Relaxed surfaces of CaNb3O6 (Immm)

Miller indices refer to the conventional cell with roughly a = 6.7 Å, b = 7.1 Å, c = 10.3 Å. A slab's termination, or an adsorbate's site, needn't be the most stable one. Unless it was free, the lattice is the bulk crystal's, which may come from another functional.

A (101) slab with H added as an adsorbate (8 Ca, 1 H, 24 Nb and 48 O atoms, net moment 1 μB), relaxed in r2SCAN with the first 24 atoms held:
81
Lattice="7.0821 0 0 0.0174 12.2572 0 0 0 25.1917" pbc="T T F"
O 6.003 1.06 6.39
O 3.936 4.668 6.395
O 2.475 7.19 6.393
O 0.409 10.802 6.397
O 1.886 1.082 6.555
O 5.433 7.215 6.557
Ca 3.917 2.262 6.98
Ca 0.385 8.388 6.983
Nb 0.306 1.964 7.412
Nb 5.409 5.409 7.42
Nb 3.858 8.095 7.416
Nb 1.878 11.54 7.423
Nb 2.402 5.463 7.453
Nb 5.951 11.592 7.454
O 5.964 3.435 7.683
O 1.826 3.51 7.736
O 0.42 5.947 7.732
O 2.433 9.566 7.687
O 5.373 9.637 7.723
O 3.967 12.076 7.728
O 0.627 1.989 9.408
O 5.581 5.679 9.407
O 4.171 8.116 9.405
O 2.045 11.799 9.41
O 3.572 2.058 9.363
O 0.038 8.19 9.359
Nb 3.594 6.156 9.647
Nb 0.042 0.03 9.65
Nb 4.065 0.092 9.76
Nb 2.124 3.474 9.77
Nb 0.533 6.221 9.76
Nb 5.672 9.602 9.761
Ca 5.547 3.194 9.977
Ca 2.011 9.324 9.977
O 0.46 4.346 10.456
O 4.012 10.474 10.461
O 5.661 0.808 10.803
O 3.545 4.508 10.805
O 2.129 6.938 10.799
O 7.085 10.635 10.808
O 3.482 0.384 11.892
O 2.08 2.815 11.88
O 7.017 6.507 11.871
O 5.635 8.931 11.872
O 5.147 2.986 12.242
O 1.617 9.102 12.24
Ca 0.053 4.144 12.725
Ca 3.599 10.269 12.72
Nb 5.082 1.098 12.929
Nb 3.49 3.86 12.933
Nb 1.533 7.229 12.922
Nb 7.022 9.958 12.932
Nb 2.019 1.16 13.036
Nb 5.554 7.265 13.025
O 0.042 1.662 13.284
O 2.045 5.27 13.315
O 3.606 7.802 13.308
O 5.577 11.384 13.33
O 1.425 11.462 13.275
O 5.016 5.348 13.397
O 3.755 3.809 14.942
O 0.24 9.923 14.941
O 5.196 1.385 14.957
O 6.754 3.882 14.99
O 1.657 7.515 14.951
O 3.183 10 15.016
Nb 3.214 1.857 15.237
Nb 6.745 7.96 15.222
Nb 0.197 1.907 15.267
Nb 3.738 8.021 15.283
Nb 1.766 11.481 15.272
Nb 5.323 5.27 15.469
Ca 1.715 5.033 15.75
Ca 5.234 11.193 15.716
O 0.163 0.108 16.123
O 3.688 6.288 16.156
O 3.146 0.126 16.286
O 1.667 2.63 16.286
O 6.768 6.243 16.305
O 5.214 8.784 16.272
H 5.119 4.324 17.003

A (101) slab with H added as an adsorbate (8 Ca, 1 H, 24 Nb and 48 O atoms, net moment 3 μB), relaxed in r2SCAN with the first 24 atoms held:
81
Lattice="7.0821 0 0 0.0174 12.2572 0 0 0 25.1917" pbc="T T F"
O 6.003 1.06 6.39
O 3.936 4.668 6.395
O 2.475 7.19 6.393
O 0.409 10.802 6.397
O 1.886 1.082 6.555
O 5.433 7.215 6.557
Ca 3.917 2.262 6.98
Ca 0.385 8.388 6.983
Nb 0.306 1.964 7.412
Nb 5.409 5.409 7.42
Nb 3.858 8.095 7.416
Nb 1.878 11.54 7.423
Nb 2.402 5.463 7.453
Nb 5.951 11.592 7.454
O 5.964 3.435 7.683
O 1.826 3.51 7.736
O 0.42 5.947 7.732
O 2.433 9.566 7.687
O 5.373 9.637 7.723
O 3.967 12.076 7.728
O 0.627 1.989 9.408
O 5.581 5.679 9.407
O 4.171 8.116 9.405
O 2.045 11.799 9.41
O 3.57 2.058 9.36
O 0.037 8.189 9.359
Nb 3.591 6.157 9.647
Nb 0.042 0.028 9.65
Nb 4.064 0.092 9.758
Nb 2.122 3.474 9.762
Nb 0.534 6.225 9.765
Nb 5.677 9.603 9.764
Ca 5.544 3.195 9.97
Ca 2.014 9.323 9.968
O 0.461 4.349 10.457
O 4.015 10.471 10.454
O 5.658 0.799 10.797
O 3.537 4.505 10.804
O 2.129 6.937 10.799
O 7.081 10.639 10.808
O 3.479 0.378 11.888
O 2.088 2.813 11.884
O 7.036 6.538 11.899
O 5.647 8.948 11.912
O 5.134 2.954 12.217
O 1.609 9.114 12.21
Ca 0.049 4.132 12.706
Ca 3.624 10.249 12.704
Nb 5.082 1.093 12.93
Nb 3.485 3.866 12.925
Nb 1.551 7.25 12.938
Nb 2.028 1.161 13.037
Nb 5.526 7.265 13.041
Nb 7.054 9.956 12.954
O 5.015 5.305 13.238
O 3.573 7.821 13.234
O 0.043 1.655 13.281
O 2.044 5.267 13.303
O 5.595 11.39 13.336
O 1.431 11.465 13.274
O 5.199 1.409 14.963
O 3.744 3.881 14.973
O 6.743 3.897 14.975
O 1.69 7.438 14.998
O 0.253 9.919 14.973
O 3.22 10.014 14.969
Nb 3.216 1.874 15.232
Nb 0.206 1.92 15.257
Nb 5.273 5.376 15.285
Nb 3.758 8.015 15.283
Nb 6.753 7.953 15.281
Nb 1.806 11.479 15.263
Ca 1.635 5.039 15.687
Ca 5.254 11.185 15.702
O 0.177 0.127 16.103
O 3.16 0.138 16.29
O 1.672 2.656 16.294
O 6.702 6.234 16.343
O 5.234 8.785 16.334
O 3.72 6.239 16.556
H 4.077 6.441 17.43

A (101) slab with H added as an adsorbate (8 Ca, 1 H, 24 Nb and 48 O atoms, net moment 1 μB), relaxed in r2SCAN with the first 24 atoms held:
81
Lattice="7.0821 0 0 0.0174 12.2572 0 0 0 25.1917" pbc="T T F"
O 6.003 1.06 6.39
O 3.936 4.668 6.395
O 2.475 7.19 6.393
O 0.409 10.802 6.397
O 1.886 1.082 6.555
O 5.433 7.215 6.557
Ca 3.917 2.262 6.98
Ca 0.385 8.388 6.983
Nb 0.306 1.964 7.412
Nb 5.409 5.409 7.42
Nb 3.858 8.095 7.416
Nb 1.878 11.54 7.423
Nb 2.402 5.463 7.453
Nb 5.951 11.592 7.454
O 5.964 3.435 7.683
O 1.826 3.51 7.736
O 0.42 5.947 7.732
O 2.433 9.566 7.687
O 5.373 9.637 7.723
O 3.967 12.076 7.728
O 0.627 1.989 9.408
O 5.581 5.679 9.407
O 4.171 8.116 9.405
O 2.045 11.799 9.41
O 3.573 2.058 9.362
O 0.039 8.19 9.361
Nb 0.042 0.03 9.648
Nb 3.595 6.156 9.645
Nb 4.064 0.091 9.765
Nb 2.119 3.47 9.76
Nb 0.536 6.223 9.767
Nb 5.672 9.599 9.766
Ca 5.553 3.196 9.974
Ca 2.016 9.324 9.979
O 0.465 4.35 10.472
O 4.013 10.473 10.466
O 5.663 0.811 10.801
O 3.542 4.497 10.802
O 2.137 6.933 10.801
O 7.09 10.636 10.807
O 3.49 0.377 11.89
O 2.079 2.79 11.861
O 7.038 6.537 11.887
O 5.634 8.944 11.881
O 5.173 2.992 12.24
O 1.633 9.102 12.234
Ca 0.063 4.155 12.733
Ca 3.639 10.232 12.736
Nb 5.096 1.112 12.924
Nb 3.476 3.834 12.888
Nb 1.566 7.229 12.942
Nb 7.055 9.998 12.924
Nb 2.047 1.154 13.049
Nb 5.578 7.298 13.054
O 0.079 1.7 13.327
O 2.046 5.253 13.313
O 4.969 5.347 13.291
O 3.584 7.758 13.332
O 5.61 11.409 13.333
O 1.465 11.47 13.326
O 3.8 3.826 14.914
O 5.23 1.413 14.967
O 1.662 7.464 14.985
O 0.254 9.972 14.967
O 6.765 3.932 15.087
O 3.233 10.016 15.054
Nb 3.244 1.851 15.23
Nb 6.788 8.04 15.174
Nb 0.227 1.912 15.301
Nb 5.28 5.316 15.261
Nb 3.801 8.061 15.341
Nb 1.822 11.481 15.329
Ca 1.774 5.055 15.682
Ca 5.286 11.195 15.718
O 0.198 0.158 16.171
O 3.763 6.211 16.188
O 3.206 0.143 16.323
O 1.714 2.662 16.296
O 5.279 8.751 16.382
O 6.716 6.277 16.529
H 6.29 6.606 17.333

A (101) slab (8 Ca, 24 Nb and 48 O atoms), relaxed in r2SCAN with the first 24 atoms held:
80
Lattice="7.0821 0 0 0.0174 12.2572 0 0 0 25.1917" pbc="T T F"
O 6.003 1.06 6.39
O 3.936 4.668 6.395
O 2.475 7.19 6.393
O 0.409 10.802 6.397
O 1.886 1.082 6.555
O 5.433 7.215 6.557
Ca 3.917 2.262 6.98
Ca 0.385 8.388 6.983
Nb 0.306 1.964 7.412
Nb 5.409 5.409 7.42
Nb 3.858 8.095 7.416
Nb 1.878 11.54 7.423
Nb 2.402 5.463 7.453
Nb 5.951 11.592 7.454
O 5.964 3.435 7.683
O 1.826 3.51 7.736
O 0.42 5.947 7.732
O 2.433 9.566 7.687
O 5.373 9.637 7.723
O 3.967 12.076 7.728
O 0.627 1.989 9.408
O 5.581 5.679 9.407
O 4.171 8.116 9.405
O 2.045 11.799 9.41
O 3.571 2.058 9.362
O 0.038 8.189 9.363
Nb 0.042 0.031 9.648
Nb 3.594 6.155 9.648
Nb 4.065 0.092 9.76
Nb 2.123 3.473 9.765
Nb 0.535 6.222 9.762
Nb 5.672 9.602 9.761
Ca 5.546 3.196 9.974
Ca 2.013 9.323 9.975
O 0.463 4.347 10.459
O 4.011 10.474 10.458
O 5.662 0.807 10.8
O 3.54 4.502 10.805
O 2.132 6.934 10.804
O 7.085 10.636 10.807
O 3.485 0.382 11.89
O 2.081 2.809 11.88
O 7.033 6.514 11.891
O 5.627 8.943 11.883
O 5.153 2.979 12.236
O 1.619 9.107 12.234
Ca 0.065 4.133 12.717
Ca 3.617 10.256 12.718
Nb 5.082 1.104 12.928
Nb 3.486 3.847 12.931
Nb 1.549 7.232 12.928
Nb 7.037 9.977 12.928
Nb 2.027 1.155 13.041
Nb 5.572 7.29 13.043
O 0.05 1.667 13.288
O 2.042 5.262 13.328
O 4.977 5.336 13.289
O 3.59 7.785 13.287
O 5.593 11.394 13.328
O 1.441 11.463 13.29
O 5.202 1.383 14.964
O 3.787 3.812 14.963
O 6.733 3.887 15.009
O 1.667 7.509 14.962
O 0.246 9.943 14.957
O 3.2 10.016 15.009
Nb 3.217 1.853 15.234
Nb 6.762 7.985 15.236
Nb 0.202 1.907 15.268
Nb 5.31 5.355 15.284
Nb 3.751 8.039 15.27
Nb 1.782 11.482 15.29
Ca 1.697 5.066 15.708
Ca 5.249 11.188 15.71
O 0.173 0.128 16.138
O 3.723 6.246 16.136
O 3.157 0.132 16.305
O 1.671 2.646 16.287
O 6.699 6.263 16.302
O 5.223 8.776 16.293

A (101) slab with CO added as an adsorbate (1 C, 8 Ca, 24 Nb and 49 O atoms), relaxed in r2SCAN with the first 24 atoms held:
82
Lattice="7.0821 0 0 0.0174 12.2572 0 0 0 25.1917" pbc="T T F"
O 6.003 1.06 6.39
O 3.936 4.668 6.395
O 2.475 7.19 6.393
O 0.409 10.802 6.397
O 1.886 1.082 6.555
O 5.433 7.215 6.557
Ca 3.917 2.262 6.98
Ca 0.385 8.388 6.983
Nb 0.306 1.964 7.412
Nb 5.409 5.409 7.42
Nb 3.858 8.095 7.416
Nb 1.878 11.54 7.423
Nb 2.402 5.463 7.453
Nb 5.951 11.592 7.454
O 5.964 3.435 7.683
O 1.826 3.51 7.736
O 0.42 5.947 7.732
O 2.433 9.566 7.687
O 5.373 9.637 7.723
O 3.967 12.076 7.728
O 0.627 1.989 9.408
O 5.581 5.679 9.407
O 4.171 8.116 9.405
O 2.045 11.799 9.41
O 3.574 2.058 9.354
O 0.036 8.191 9.367
Nb 0.042 0.033 9.647
Nb 3.593 6.154 9.649
Nb 4.065 0.087 9.759
Nb 2.125 3.47 9.765
Nb 0.534 6.224 9.763
Nb 5.668 9.606 9.77
Ca 5.544 3.201 9.971
Ca 2.014 9.318 9.983
O 0.464 4.346 10.46
O 4.007 10.474 10.467
O 5.664 0.815 10.797
O 3.538 4.5 10.805
O 2.133 6.934 10.807
O 7.091 10.643 10.808
O 3.476 0.382 11.875
O 2.092 2.783 11.851
O 7.02 6.516 11.881
O 5.625 8.962 11.891
O 5.15 2.973 12.237
O 1.599 9.096 12.243
Ca 0.053 4.133 12.714
Ca 3.56 10.28 12.753
Nb 5.045 1.105 12.91
Nb 3.464 3.811 12.929
Nb 1.54 7.208 12.93
Nb 7.044 10.015 12.932
Nb 1.981 1.112 13.019
Nb 5.556 7.306 13.026
O 0.054 1.649 13.297
O 2.019 5.243 13.324
O 4.984 5.335 13.276
O 3.569 7.749 13.282
O 5.573 11.4 13.323
O 1.482 11.479 13.366
O 5.173 1.441 14.868
O 3.785 3.792 14.949
O 1.651 7.491 14.949
O 0.218 9.937 14.938
O 6.706 3.859 15.023
O 3.211 9.955 15.027
Nb 3.169 1.836 15.242
Nb 6.751 7.972 15.232
Nb 0.17 1.895 15.273
Nb 5.282 5.343 15.254
Nb 3.753 8.043 15.273
Ca 1.68 5.063 15.717
Ca 5.23 11.162 15.75
Nb 1.724 11.297 15.655
O 3.725 6.207 16.118
O 0.027 0.243 16.197
O 3.301 0.158 16.25
O 1.656 2.657 16.275
O 6.671 6.234 16.275
O 5.237 8.758 16.301
C 1.6 10.505 17.563
O 1.491 10.038 18.617

A (101) slab with CO added as an adsorbate (1 C, 8 Ca, 24 Nb and 49 O atoms), relaxed in r2SCAN with the first 24 atoms held:
82
Lattice="7.0821 0 0 0.0174 12.2572 0 0 0 25.1917" pbc="T T F"
O 6.003 1.06 6.39
O 3.936 4.668 6.395
O 2.475 7.19 6.393
O 0.409 10.802 6.397
O 1.886 1.082 6.555
O 5.433 7.215 6.557
Ca 3.917 2.262 6.98
Ca 0.385 8.388 6.983
Nb 0.306 1.964 7.412
Nb 5.409 5.409 7.42
Nb 3.858 8.095 7.416
Nb 1.878 11.54 7.423
Nb 2.402 5.463 7.453
Nb 5.951 11.592 7.454
O 5.964 3.435 7.683
O 1.826 3.51 7.736
O 0.42 5.947 7.732
O 2.433 9.566 7.687
O 5.373 9.637 7.723
O 3.967 12.076 7.728
O 0.627 1.989 9.408
O 5.581 5.679 9.407
O 4.171 8.116 9.405
O 2.045 11.799 9.41
O 3.572 2.057 9.362
O 0.039 8.192 9.357
Nb 0.044 0.031 9.648
Nb 3.593 6.154 9.648
Nb 4.064 0.087 9.761
Nb 2.12 3.471 9.763
Nb 0.532 6.225 9.77
Nb 5.675 9.606 9.761
Ca 5.545 3.193 9.978
Ca 2.014 9.325 9.976
O 0.459 4.348 10.462
O 4.014 10.47 10.464
O 5.662 0.808 10.799
O 3.541 4.5 10.81
O 2.133 6.932 10.799
O 7.096 10.638 10.805
O 3.483 0.375 11.876
O 2.063 2.799 11.864
O 7.014 6.543 11.866
O 5.642 8.953 11.892
O 1.615 9.088 12.23
O 5.148 2.98 12.251
Ca 0.058 4.131 12.721
Ca 3.629 10.178 12.744
Nb 5.077 1.078 12.918
Nb 3.465 3.827 12.909
Nb 1.545 7.226 12.94
Nb 7.047 9.966 12.931
Nb 2.027 1.144 13.027
Nb 5.513 7.289 13.026
O 0.05 1.666 13.284
O 2.034 5.24 13.323
O 4.996 5.356 13.333
O 5.585 11.377 13.33
O 1.433 11.46 13.261
O 3.612 7.786 13.369
O 3.804 3.773 14.92
O 1.639 7.483 14.947
O 0.278 9.919 14.907
O 5.198 1.375 14.951
O 6.69 3.866 15.039
O 3.192 10.056 15.008
Nb 3.21 1.835 15.226
Nb 6.727 7.963 15.249
Nb 0.193 1.882 15.26
Nb 5.278 5.336 15.298
Nb 1.794 11.461 15.267
Nb 3.592 8.087 15.62
Ca 1.686 5.045 15.724
Ca 5.245 11.185 15.742
O 0.175 0.122 16.125
O 3.774 6.046 16.221
O 3.147 0.139 16.299
O 1.664 2.644 16.262
O 6.684 6.235 16.285
O 5.338 8.896 16.282
C 2.781 8.39 17.517
O 2.247 8.513 18.536

A (101) slab with H2O added as an adsorbate (8 Ca, 2 H, 24 Nb and 49 O atoms), relaxed in r2SCAN with the first 24 atoms held:
83
Lattice="7.0821 0 0 0.0174 12.2572 0 0 0 25.1917" pbc="T T F"
O 6.003 1.06 6.39
O 3.936 4.668 6.395
O 2.475 7.19 6.393
O 0.409 10.802 6.397
O 1.886 1.082 6.555
O 5.433 7.215 6.557
Ca 3.917 2.262 6.98
Ca 0.385 8.388 6.983
Nb 0.306 1.964 7.412
Nb 5.409 5.409 7.42
Nb 3.858 8.095 7.416
Nb 1.878 11.54 7.423
Nb 2.402 5.463 7.453
Nb 5.951 11.592 7.454
O 5.964 3.435 7.683
O 1.826 3.51 7.736
O 0.42 5.947 7.732
O 2.433 9.566 7.687
O 5.373 9.637 7.723
O 3.967 12.076 7.728
O 0.627 1.989 9.408
O 5.581 5.679 9.407
O 4.171 8.116 9.405
O 2.045 11.799 9.41
O 3.57 2.061 9.363
O 0.039 8.188 9.362
Nb 0.042 0.031 9.648
Nb 3.595 6.155 9.648
Nb 4.063 0.095 9.759
Nb 2.122 3.476 9.767
Nb 0.536 6.219 9.763
Nb 5.674 9.6 9.76
Ca 5.547 3.198 9.977
Ca 2.013 9.322 9.975
O 0.461 4.347 10.466
O 4.012 10.474 10.453
O 5.66 0.807 10.796
O 3.539 4.505 10.807
O 2.133 6.936 10.802
O 7.087 10.634 10.807
O 3.472 0.391 11.876
O 2.075 2.826 11.898
O 7.039 6.509 11.894
O 5.633 8.936 11.873
O 5.148 2.978 12.237
O 1.622 9.104 12.235
Ca 0.072 4.124 12.736
Ca 3.618 10.259 12.708
Nb 5.078 1.099 12.919
Nb 3.489 3.854 12.939
Nb 1.555 7.225 12.931
Nb 7.039 9.975 12.922
Nb 2.017 1.168 13.044
Nb 5.579 7.285 13.039
O 0.03 1.642 13.287
O 2.051 5.27 13.327
O 4.982 5.328 13.285
O 3.599 7.793 13.277
O 5.596 11.387 13.317
O 1.465 11.465 13.286
O 5.199 1.367 14.956
O 3.776 3.806 14.961
O 6.742 3.882 15.037
O 1.67 7.512 14.967
O 0.265 9.943 14.962
O 3.198 10.014 14.995
Nb 3.219 1.844 15.233
Nb 6.765 7.99 15.232
Nb 0.201 1.901 15.281
Nb 5.317 5.354 15.287
Nb 3.754 8.042 15.257
Nb 1.769 11.478 15.271
Ca 5.244 11.192 15.693
Ca 1.689 5.112 15.801
O 0.183 0.09 16.144
O 3.744 6.271 16.138
O 3.137 0.116 16.297
O 1.684 2.589 16.34
O 6.684 6.282 16.305
O 5.221 8.787 16.279
H 1.971 3.575 17.902
O 1.957 4.52 18.147
H 2.776 4.709 18.611

A (101) slab with H2O added as an adsorbate (8 Ca, 2 H, 24 Nb and 49 O atoms), relaxed in r2SCAN with the first 24 atoms held:
83
Lattice="7.0821 0 0 0.0174 12.2572 0 0 0 25.1917" pbc="T T F"
O 6.003 1.06 6.39
O 3.936 4.668 6.395
O 2.475 7.19 6.393
O 0.409 10.802 6.397
O 1.886 1.082 6.555
O 5.433 7.215 6.557
Ca 3.917 2.262 6.98
Ca 0.385 8.388 6.983
Nb 0.306 1.964 7.412
Nb 5.409 5.409 7.42
Nb 3.858 8.095 7.416
Nb 1.878 11.54 7.423
Nb 2.402 5.463 7.453
Nb 5.951 11.592 7.454
O 5.964 3.435 7.683
O 1.826 3.51 7.736
O 0.42 5.947 7.732
O 2.433 9.566 7.687
O 5.373 9.637 7.723
O 3.967 12.076 7.728
O 0.627 1.989 9.408
O 5.581 5.679 9.407
O 4.171 8.116 9.405
O 2.045 11.799 9.41
O 3.571 2.06 9.363
O 0.038 8.188 9.361
Nb 0.042 0.031 9.647
Nb 3.594 6.155 9.648
Nb 4.064 0.095 9.759
Nb 2.122 3.475 9.768
Nb 0.535 6.219 9.762
Nb 5.674 9.6 9.76
Ca 5.546 3.198 9.978
Ca 2.013 9.322 9.975
O 0.461 4.346 10.465
O 4.012 10.475 10.453
O 5.661 0.808 10.799
O 3.539 4.505 10.807
O 2.132 6.935 10.802
O 7.086 10.634 10.804
O 3.479 0.387 11.884
O 2.079 2.819 11.892
O 7.037 6.509 11.893
O 5.631 8.936 11.873
O 5.146 2.981 12.239
O 1.62 9.106 12.234
Ca 0.069 4.129 12.733
Ca 3.615 10.263 12.709
Nb 5.081 1.103 12.921
Nb 3.482 3.855 12.941
Nb 1.554 7.229 12.929
Nb 7.035 9.976 12.922
Nb 2.023 1.161 13.046
Nb 5.577 7.284 13.038
O 0.041 1.663 13.284
O 2.049 5.269 13.326
O 4.976 5.33 13.289
O 3.6 7.799 13.279
O 5.594 11.391 13.319
O 1.447 11.465 13.283
O 5.201 1.374 14.959
O 3.776 3.81 14.966
O 6.74 3.884 15.034
O 1.671 7.515 14.967
O 0.258 9.943 14.955
O 3.199 10.018 14.997
Nb 3.22 1.846 15.235
Nb 6.766 7.99 15.229
Nb 0.2 1.898 15.272
Nb 5.32 5.354 15.291
Nb 3.754 8.043 15.258
Nb 1.777 11.479 15.278
Ca 5.245 11.191 15.696
Ca 1.688 5.109 15.795
O 0.174 0.107 16.138
O 3.744 6.278 16.139
O 3.15 0.122 16.302
O 1.676 2.583 16.332
O 6.687 6.281 16.306
O 5.219 8.785 16.277
H 2.059 3.593 17.927
O 2.049 4.546 18.122
H 2.905 4.771 18.496

A (132) slab (12 Ca, 36 Nb and 72 O atoms, net moment 1.9 μB), relaxed in r2SCAN:
120
Lattice="7.0821 0 0 -1.1042 16.8625 0 0 0 27.6572" pbc="T T F"
O 6.022 4.225 7.268
O 0.534 10.113 7.922
O 3.49 10.31 8.018
Ca 0.288 12.429 8.227
Nb 0.361 3.669 8.438
O 3.478 14.214 8.43
O -0.151 14.589 8.414
O 4.354 1.526 8.544
O 2.355 3.142 8.45
Nb 4.649 3.566 8.491
O 1.911 7.644 8.94
Nb 2 9.539 8.909
Nb 3.6 12.395 8.879
Ca 5.585 9.667 9.074
O 5.476 11.925 9.142
O 5.929 7.442 9.238
Nb 2.278 1.328 9.284
Nb 6.137 1.481 9.378
O 1.753 16.211 9.527
O 1.904 11.586 9.637
O 0.571 0.28 9.891
O 0.515 4.999 9.894
O 4.141 4.766 9.964
Nb 0.09 15.141 10.104
Ca 3.899 7.002 10.293
Nb 3.182 14.996 10.29
Nb 0.272 7.122 10.374
O 0.58 9.139 10.484
O 3.537 9.294 10.474
O 0.06 13.185 10.737
Nb 5.934 4.007 10.832
O 5.149 14.749 10.816
O 2.743 1.88 11.109
Nb 5.1 12.657 11.112
O 5.826 1.921 11.231
Ca 2.366 4.253 11.338
Nb 1.967 12.863 11.253
O 1.955 6.54 11.474
O 5.704 10.658 11.545
O 5.979 6.111 11.555
O 3.161 16.317 11.905
O 3.437 11.746 12.078
O 0.179 15.905 12.152
Nb 4.078 9.7 12.318
Ca 0.805 1.341 12.368
Nb 0.051 9.481 12.4
O 4.442 3.577 12.501
O 0.429 3.681 12.456
Nb 4.236 1.55 12.602
O 3.973 7.67 12.722
O 1.989 9.212 12.947
O 1.474 13.338 13.11
Nb 1.808 15.333 13.056
Nb 5.925 7.337 13.171
O 5.551 13.147 13.22
Ca 5.221 15.462 13.228
Nb 1.935 7.219 13.324
O 5.877 0.881 13.487
O 2.501 5.114 13.647
O 2.812 0.557 13.661
O 0.296 6.204 14.011
O -0.015 10.756 14.003
O 4.008 10.421 14.181
Nb 0.859 4.097 14.319
Ca 3.563 12.712 14.425
O 3.226 15.029 14.432
Nb 3.957 3.975 14.471
O 0.216 14.844 14.537
Nb -0.113 12.844 14.6
O 0.811 2.104 14.719
O 5.908 3.65 14.941
Nb 5.653 9.76 15.07
O 2.397 7.62 15.208
O 5.417 7.717 15.153
Nb 5.807 1.609 15.345
Nb 2.749 1.832 15.265
Ca 2.002 9.981 15.319
O 1.521 12.286 15.481
O 5.341 16.426 15.586
O 5.628 11.854 15.758
O 4.177 0.655 16.119
O 3.89 5.207 16.086
O 0.857 4.789 16.19
Ca 0.427 7.053 16.303
Nb -0.266 15.309 16.402
O 4.072 9.385 16.461
Nb 3.681 15.518 16.547
O 0.06 9.414 16.569
Nb 3.944 7.293 16.717
O 3.638 13.426 16.831
O 1.64 14.984 16.922
O 6.349 2.02 17.192
O 2.226 2.177 17.178
Nb 2.523 4.189 17.29
Ca 5.99 4.307 17.36
Nb 5.598 13.179 17.368
Nb 1.616 13.018 17.544
O 5.713 6.543 17.709
O 2.226 11.02 17.676
O 2.329 6.349 17.785
O -0.206 16.591 18.017
O -0.053 11.964 18.149
Nb 3.664 9.776 18.319
O 3.962 3.874 18.41
Nb 0.488 9.994 18.395
O 3.306 16.251 18.516
Ca 4.3 1.646 18.587
O 0.899 3.669 18.717
Nb 0.801 1.77 18.752
Nb 5.182 15.778 18.777
O 5.493 9.774 19.145
Nb 2.39 7.701 19.217
Nb 5.316 7.744 19.21
O 1.87 13.57 19.233
O 5.308 13.961 19.228
O 0.397 8.159 19.291
Ca 1.411 15.732 19.415
O 6.396 1.002 19.646
O 2.268 1.193 19.734
O 3.887 7.054 20.302

A (132) slab (12 Ca, 36 Nb and 72 O atoms), relaxed in r2SCAN:
120
Lattice="7.0821 0 0 -1.1042 16.8625 0 0 0 27.6572" pbc="T T F"
O 6.014 4.218 7.268
O 0.536 10.108 7.924
O 3.49 10.306 8.013
Ca 0.292 12.423 8.225
Nb 0.354 3.663 8.438
O 3.477 14.212 8.432
O -0.147 14.583 8.414
O 4.348 1.523 8.549
O 2.35 3.139 8.456
Nb 4.642 3.562 8.494
O 1.912 7.639 8.936
Nb 2.005 9.532 8.907
Nb 3.601 12.391 8.879
Ca 5.586 9.661 9.069
O 5.478 11.922 9.137
O 5.929 7.436 9.244
Nb 2.272 1.325 9.288
Nb 6.133 1.474 9.378
O 1.751 16.209 9.529
O 1.907 11.583 9.638
O 0.567 0.273 9.89
O 0.513 4.996 9.893
O 4.142 4.765 9.966
Nb 0.089 15.135 10.105
Ca 3.897 7 10.298
Nb 3.182 14.994 10.291
Nb 0.273 7.112 10.381
O 0.581 9.126 10.483
O 3.537 9.29 10.468
O 0.061 13.18 10.738
Nb 5.933 4.003 10.832
O 5.149 14.745 10.816
O 2.741 1.878 11.111
Nb 5.1 12.652 11.108
O 5.823 1.915 11.231
Ca 2.363 4.254 11.335
Nb 1.968 12.863 11.254
O 1.952 6.539 11.476
O 5.709 10.654 11.535
O 5.98 6.107 11.561
O 3.162 16.316 11.906
O 3.439 11.747 12.073
O 0.179 15.902 12.154
Nb 4.078 9.702 12.314
Ca 0.802 1.34 12.369
Nb 0.055 9.481 12.391
O 4.436 3.57 12.503
O 0.427 3.676 12.452
Nb 4.234 1.549 12.603
O 3.977 7.668 12.723
O 1.991 9.213 12.942
O 1.478 13.333 13.117
Nb 1.807 15.331 13.056
Nb 5.926 7.335 13.18
O 5.553 13.144 13.224
Ca 5.219 15.459 13.227
Nb 1.942 7.216 13.341
O 5.875 0.881 13.487
O 2.505 5.113 13.649
O 2.812 0.558 13.66
O 0.296 6.198 14.008
O -0.012 10.752 13.998
O 4.009 10.431 14.171
Nb 0.859 4.094 14.317
Ca 3.56 12.715 14.431
O 3.225 15.029 14.434
Nb 3.956 3.976 14.478
O 0.217 14.84 14.54
Nb -0.111 12.842 14.601
O 0.81 2.098 14.716
O 5.906 3.643 14.935
Nb 5.649 9.761 15.055
O 2.373 7.634 15.206
O 5.447 7.74 15.155
Nb 5.805 1.609 15.344
Nb 2.746 1.829 15.267
Ca 2 9.971 15.29
O 1.517 12.271 15.503
O 5.339 16.426 15.585
O 5.617 11.857 15.753
O 4.174 0.656 16.123
O 3.902 5.203 16.097
O 0.849 4.772 16.182
Ca 0.437 7.056 16.322
O 4.06 9.395 16.427
Nb -0.272 15.31 16.403
O 0.061 9.432 16.547
Nb 3.678 15.521 16.55
Nb 3.95 7.308 16.827
O 3.629 13.428 16.84
O 1.635 14.993 16.919
O 6.346 2.02 17.189
O 2.221 2.184 17.174
Nb 2.527 4.198 17.277
Ca 5.985 4.311 17.359
Nb 5.596 13.18 17.367
Nb 1.607 13.037 17.552
O 5.74 6.546 17.693
O 2.288 6.315 17.766
O 2.232 11.037 17.764
O -0.211 16.59 18.019
O -0.055 11.964 18.13
Nb 3.748 9.837 18.279
O 3.954 3.874 18.415
Nb 0.525 9.986 18.371
O 3.3 16.251 18.521
Ca 4.296 1.65 18.589
O 0.889 3.671 18.721
Nb 0.796 1.778 18.75
Nb 5.177 15.782 18.779
O 5.534 9.789 19.109
Nb 2.445 7.649 19.22
Nb 5.239 7.75 19.166
O 0.449 8.172 19.204
O 1.845 13.589 19.243
O 5.303 13.962 19.227
Ca 1.403 15.749 19.431
O 6.392 1.003 19.644
O 2.263 1.202 19.733
O 3.868 7.094 20.391
